Relaxed surfaces of AlSiTe3 (P-31m)

Miller indices refer to the conventional cell with roughly a = 6.8 Å, c = 7.0 Å. A slab's termination, or an adsorbate's site, needn't be the most stable one. Unless it was free, the lattice is the bulk crystal's, which may come from another functional.

A (0001) slab (4 Al, 4 Si and 12 Te atoms), relaxed in r2SCAN+rVV10:
20
Lattice="6.863 0 0 -3.4315 5.9435 0 0 0 24.948" pbc="T T F"
Te 4.43 0 7.131
Te 1.217 2.107 7.131
Te -2.215 3.836 7.131
Si 0 0 7.757
Al 3.432 1.981 8.898
Al 0 3.962 8.898
Si 0 0 10.037
Te 2.429 0 10.668
Te -1.215 2.104 10.668
Te 2.217 3.84 10.668
Te 4.434 0 14.28
Te 1.215 2.104 14.28
Te -2.217 3.84 14.28
Si 0 0 14.911
Al 3.432 1.981 16.05
Al 0 3.962 16.05
Si 0 0 17.191
Te 2.433 0 17.817
Te -1.217 2.107 17.817
Te 2.215 3.836 17.817

A (10-13) slab (10 Al, 10 Si and 30 Te atoms), relaxed in r2SCAN+rVV10:
50
Lattice="6.863 0 0 3.4315 19.2105 0 0 0 27.9589" pbc="T T F"
Te 8.394 17.824 7.261
Te 4.683 15.594 7.751
Si 7.064 16.062 8.456
Te 8.179 13.807 8.721
Al 3.472 17.587 9.064
Te 4.693 12.104 9.332
Te 7.893 10.187 10.121
Te 5.409 18.999 10.236
Al 3.464 14.423 10.316
Si 6.735 16.892 10.556
Si 3.463 10.397 10.715
Te 4.671 8.21 10.913
Al 6.886 12.68 11.019
Te 9.12 17.021 11.379
Te 1.226 6.618 11.557
Te 5.606 15.083 11.913
Te 4.43 4.66 12.335
Al 6.876 9.001 12.504
Te 9.088 13.434 12.634
Si 3.442 11.244 12.834
Si 6.863 4.898 12.921
Te 1.21 2.709 13.122
Al 3.443 7.151 13.244
Te 5.875 11.508 13.398
Te 4.634 1.118 13.756
Te 2.229 9.525 14.203
Te 4.42 18.346 14.561
Al 3.42 3.492 14.715
Te 5.653 7.934 14.837
Si 6.863 5.745 15.038
Si 6.853 18.609 15.125
Te 8.069 16.419 15.325
Al 6.85 1.642 15.455
Te 2.433 5.983 15.624
Te 4.689 14.771 16.046
Te 5.637 4.025 16.402
Te 8.037 12.833 16.58
Al 3.409 17.174 16.94
Te 2.192 2.433 17.046
Si 3.4 0.246 17.244
Si 3.559 12.962 17.403
Al 6.83 15.431 17.643
Te 4.886 10.854 17.722
Te 5.833 0.456 17.838
Te 5.602 17.749 18.627
Al 6.822 12.266 18.895
Te 8.978 16.047 19.238
Si 3.23 13.792 19.503
Te 5.612 14.259 20.208
Te 8.764 12.029 20.698
